Relaxed structures: P63/mmc MoTe2(0001) on I4/mmm Ba2ZnN2(001)

5 cells of MoTe2(0001) on 3 of Ba2ZnN2(001), with [1-100] along [1-10]; the film is strained by −0.8% and −4.5% in the plane and +2.3% along its normal. The learned potential PET-MAD placed the film on the substrate, for up to three pairs of terminations. DFT then relaxed up to 6 Å on each side of the interface, with the rest of the substrate held and the rest of the film rigid, and the same atoms of each slab alone.

The interface (24 Ba, 20 Mo, 24 N, 40 Te and 12 Zn atoms), relaxed in r2SCAN+rVV10:
120
Lattice="4.1458 4.1458 0 -8.2916 4.1458 0 0 0 67.2" pbc="T T F"
Ba -8.281 4.144 7.434
Ba -4.135 4.144 7.434
Ba 0.011 4.144 7.434
N -2.063 2.071 7.821
N -6.208 6.216 7.821
N -2.063 6.216 7.821
Zn -2.07 2.073 9.627
Zn -6.216 6.219 9.627
Zn -2.07 6.219 9.627
N -2.077 2.079 11.444
N 2.069 2.079 11.444
N -2.077 6.224 11.444
Ba -4.149 4.145 11.585
Ba -0.003 4.145 11.585
Ba 4.143 4.145 11.585
Ba -2.073 2.073 14.018
Ba 2.073 2.073 14.018
Ba -2.073 6.219 14.018
N 0 0 14.2
N -4.146 4.146 14.2
N 0 4.146 14.2
Zn 0 0 16.024
Zn -4.146 4.146 16.024
Zn 0 4.146 16.024
N 0 0 17.848
N -4.146 4.146 17.848
N 0 4.146 17.848
Ba -2.073 2.073 18.03
Ba 2.073 2.073 18.03
Ba -2.073 6.219 18.03
Ba 0 0 20.476
Ba -4.146 4.146 20.476
Ba 0 4.146 20.476
N -2.073 2.073 20.657
N 2.073 2.073 20.657
N -2.073 6.219 20.657
Zn -2.073 2.073 22.481
Zn 2.073 2.073 22.481
Zn -2.073 6.219 22.481
N -2.073 2.073 24.306
N 2.073 2.073 24.306
N -2.073 6.219 24.306
Ba 0 0 24.487
Ba -4.146 4.146 24.487
Ba 0 4.146 24.487
Ba -2.076 2.102 26.966
Ba 2.07 2.103 26.969
Ba -2.077 6.247 26.966
N -4.134 4.064 27.059
N 0.011 4.064 27.057
N -4.132 8.211 27.058
Zn -0.008 0.155 28.868
Zn -4.161 4.296 28.87
Zn -0.011 4.298 28.868
N -0.044 0.579 30.61
N -4.205 4.727 30.61
N -0.049 4.732 30.607
Ba -2.093 2.243 31.113
Ba 2.068 2.266 31.126
Ba -2.1 6.399 31.105
Te -4.848 3.002 34.45
Te -1.547 3.844 34.446
Te 1.769 4.659 34.444
Te -4.028 6.315 34.44
Te 0.941 1.338 34.464
Mo -0.985 1.917 36.272
Mo 2.35 2.745 36.274
Mo -6.778 3.559 36.274
Mo -3.466 4.405 36.273
Mo -0.147 5.227 36.273
Te 0.945 1.344 38.102
Te -4.856 3.002 38.113
Te -1.544 3.835 38.113
Te 1.775 4.662 38.112
Te -4.029 6.319 38.117
Te -0.964 1.926 41.624
Te 2.353 2.755 41.624
Te -6.768 3.584 41.624
Te -3.452 4.413 41.624
Te -0.135 5.243 41.624
Mo 0.96 1.361 43.455
Mo -4.844 3.019 43.455
Mo -1.527 3.849 43.455
Mo 1.789 4.678 43.455
Mo -4.015 6.336 43.455
Te -0.965 1.926 45.288
Te 2.352 2.755 45.288
Te -6.769 3.584 45.288
Te -3.452 4.413 45.288
Te -0.136 5.242 45.288
Te 0.957 1.357 48.911
Te -4.847 3.015 48.911
Te -1.53 3.845 48.911
Te 1.786 4.674 48.911
Te -4.018 6.332 48.911
Mo -0.967 1.923 50.741
Mo 2.35 2.752 50.741
Mo -6.771 3.581 50.741
Mo -3.454 4.41 50.741
Mo -0.138 5.239 50.741
Te 0.959 1.357 52.572
Te -4.845 3.016 52.572
Te -1.528 3.845 52.572
Te 1.788 4.674 52.572
Te -4.016 6.332 52.572
Te -0.949 1.938 56.1
Te 2.367 2.767 56.1
Te -6.753 3.596 56.1
Te -3.437 4.426 56.1
Te -0.12 5.255 56.1
Mo 0.974 1.374 57.93
Mo -4.83 3.032 57.93
Mo -1.514 3.861 57.93
Mo 1.803 4.691 57.93
Mo -4.001 6.349 57.93
Te -0.949 1.937 59.755
Te 2.368 2.766 59.755
Te -6.753 3.596 59.755
Te -3.437 4.425 59.755
Te -0.12 5.254 59.755

The strained slab of P63/mmc MoTe2(0001) alone (20 Mo and 40 Te atoms), relaxed in r2SCAN+rVV10:
60
Lattice="4.1458 4.1458 0 -8.2916 4.1458 0 0 0 38.4" pbc="T T F"
Te 0.96 1.347 6.542
Te -4.844 3.005 6.542
Te -1.527 3.834 6.542
Te 1.789 4.663 6.542
Te -4.014 6.321 6.542
Mo -0.967 1.912 8.367
Mo 2.35 2.741 8.367
Mo -6.771 3.57 8.367
Mo -3.454 4.399 8.367
Mo -0.138 5.228 8.366
Te 0.957 1.346 10.196
Te -4.846 3.004 10.196
Te -1.53 3.833 10.196
Te 1.786 4.663 10.197
Te -4.018 6.32 10.197
Te -0.95 1.934 13.727
Te 2.367 2.763 13.727
Te -6.754 3.592 13.727
Te -3.437 4.421 13.727
Te -0.12 5.25 13.727
Mo 0.975 1.369 15.557
Mo -4.83 3.027 15.557
Mo -1.513 3.856 15.557
Mo 1.804 4.686 15.557
Mo -4 6.344 15.557
Te -0.95 1.933 17.391
Te 2.366 2.762 17.391
Te -6.755 3.592 17.391
Te -3.438 4.421 17.391
Te -0.121 5.25 17.391
Te 0.972 1.365 21.014
Te -4.833 3.023 21.014
Te -1.516 3.852 21.014
Te 1.801 4.681 21.014
Te -4.003 6.34 21.014
Mo -0.952 1.93 22.844
Mo 2.364 2.76 22.844
Mo -6.756 3.589 22.844
Mo -3.44 4.418 22.844
Mo -0.123 5.247 22.844
Te 0.974 1.365 24.675
Te -4.83 3.023 24.675
Te -1.514 3.853 24.675
Te 1.803 4.682 24.675
Te -4.001 6.34 24.675
Te -0.935 1.946 28.203
Te 2.382 2.775 28.203
Te -6.739 3.604 28.203
Te -3.422 4.433 28.203
Te -0.106 5.262 28.203
Mo 0.988 1.382 30.033
Mo -4.816 3.04 30.033
Mo -1.499 3.869 30.033
Mo 1.817 4.698 30.033
Mo -3.987 6.357 30.033
Te -0.935 1.945 31.858
Te 2.382 2.774 31.858
Te -6.739 3.603 31.858
Te -3.422 4.433 31.858
Te -0.105 5.262 31.858
